Relaxed structures: Fm-3m Au(110) on Pnma GdScO3(001)

4 cells of Au(110) on 1 of GdScO3(001), with [1-10] along [100]; the film is strained by −1.3% and −3.8% in the plane and +4.4% along its normal. The learned potential PET-MAD placed the film on the substrate, for up to three pairs of terminations. DFT then relaxed up to 6 Å on each side of the interface, with the rest of the substrate held and the rest of the film rigid, and the same atoms of each slab alone.

The interface (Au32Gd14O42Sc14), relaxed in r2SCAN+rVV10:
102
Lattice="5.7402 0 0 0 7.9097 0 0 0 44.8" pbc="T T F"
O 2.095 0.186 7.24
O 2.091 3.765 7.234
O 0.332 5.931 7.494
Gd 3.09 1.98 7.965
Sc 0.225 3.996 8.01
Gd 2.606 5.934 8.014
Sc 0.225 7.867 8.016
O 5.368 1.976 8.286
O 4.079 4.5 9.079
O 4.083 7.359 9.081
O 1.089 4.39 9.768
O 1.095 7.461 9.766
O 2.531 1.977 10.036
Gd 5.375 5.927 10.547
Sc 2.909 3.97 10.709
Sc 2.911 7.892 10.709
Gd 0.374 1.979 10.822
O 3.208 5.932 11.414
O 4.622 0.579 11.752
O 4.623 3.38 11.751
O 1.757 0.512 12.366
O 1.757 3.443 12.366
O 0.299 5.932 12.727
Gd 3.228 1.977 13.308
Sc 0 0 13.407
Sc 0 3.955 13.407
Gd 2.512 5.932 13.507
O 5.441 1.977 14.087
O 3.983 4.467 14.448
O 3.983 7.398 14.448
O 1.113 4.467 15.092
O 1.113 7.398 15.092
O 2.571 1.977 15.453
Gd 5.382 5.932 16.034
Sc 2.87 0 16.133
Sc 2.87 3.955 16.133
Gd 0.358 1.977 16.233
O 3.169 5.932 16.813
O 4.627 0.512 17.174
O 4.627 3.443 17.174
O 1.757 0.512 17.818
O 1.757 3.443 17.818
O 0.299 5.932 18.179
Gd 3.228 1.977 18.759
Sc 0 0 18.859
Sc 0 3.955 18.859
Gd 2.512 5.932 18.958
O 5.441 1.977 19.539
O 3.983 4.467 19.9
O 3.983 7.398 19.9
O 1.165 4.48 20.512
O 1.165 7.386 20.512
O 2.583 1.978 20.944
Gd 5.364 5.934 21.468
Sc 2.868 0.018 21.582
Sc 2.868 3.94 21.584
Gd 0.365 1.98 21.701
O 3.122 5.934 22.26
O 4.787 0.253 22.388
O 4.787 3.707 22.386
O 1.738 0.517 23.334
O 1.732 3.434 23.329
O 0.302 5.936 23.826
Sc 5.576 0.034 24.184
Sc 5.577 3.928 24.183
Gd 2.519 5.944 24.329
O 5.215 1.982 24.526
Gd 2.951 1.98 24.656
O 3.723 4.208 25.038
O 3.734 7.659 25.057
Au 1.257 0.111 27.048
Au 1.253 4.087 27.049
Au 4.163 4.127 27.147
Au 4.163 0.092 27.151
Au 2.677 2.099 28.454
Au 5.584 2.096 28.501
Au 2.666 6.055 28.55
Au 5.609 6.054 28.56
Au 4.142 0.137 30.016
Au 4.143 4.064 30.008
Au 1.274 0.141 30.084
Au 1.275 4.051 30.081
Au 2.717 2.1 31.555
Au 5.571 2.1 31.565
Au 2.714 6.053 31.554
Au 5.572 6.052 31.564
Au 1.27 0.121 33.08
Au 4.141 0.121 33.08
Au 1.27 4.076 33.08
Au 4.141 4.076 33.08
Au 2.709 2.098 34.588
Au 5.58 2.098 34.588
Au 2.709 6.053 34.588
Au 5.58 6.053 34.588
Au 1.275 0.119 36.184
Au 4.145 0.119 36.184
Au 1.275 4.074 36.184
Au 4.145 4.074 36.184
Au 2.712 2.098 37.575
Au 5.582 2.098 37.575
Au 2.712 6.052 37.575
Au 5.582 6.052 37.575

The strained slab of Fm-3m Au(110) alone (Au32), relaxed in r2SCAN+rVV10:
32
Lattice="5.7402 0 0 0 7.9097 0 0 0 24" pbc="T T F"
Au 1.286 0.135 6.736
Au 4.156 0.135 6.736
Au 1.286 4.09 6.736
Au 4.156 4.09 6.736
Au 2.718 2.113 8.128
Au 5.588 2.113 8.128
Au 2.718 6.067 8.128
Au 5.588 6.067 8.128
Au 1.281 0.135 9.723
Au 4.151 0.135 9.723
Au 1.281 4.09 9.723
Au 4.151 4.09 9.723
Au 2.715 2.113 11.233
Au 5.585 2.113 11.233
Au 2.715 6.068 11.233
Au 5.585 6.068 11.233
Au 1.279 0.135 12.769
Au 4.149 0.135 12.769
Au 1.279 4.09 12.769
Au 4.149 4.09 12.769
Au 2.718 2.112 14.277
Au 5.588 2.112 14.277
Au 2.718 6.067 14.277
Au 5.588 6.067 14.277
Au 1.283 0.133 15.873
Au 4.153 0.133 15.873
Au 1.283 4.088 15.873
Au 4.153 4.088 15.873
Au 2.721 2.112 17.264
Au 5.591 2.112 17.264
Au 2.721 6.067 17.264
Au 5.591 6.067 17.264
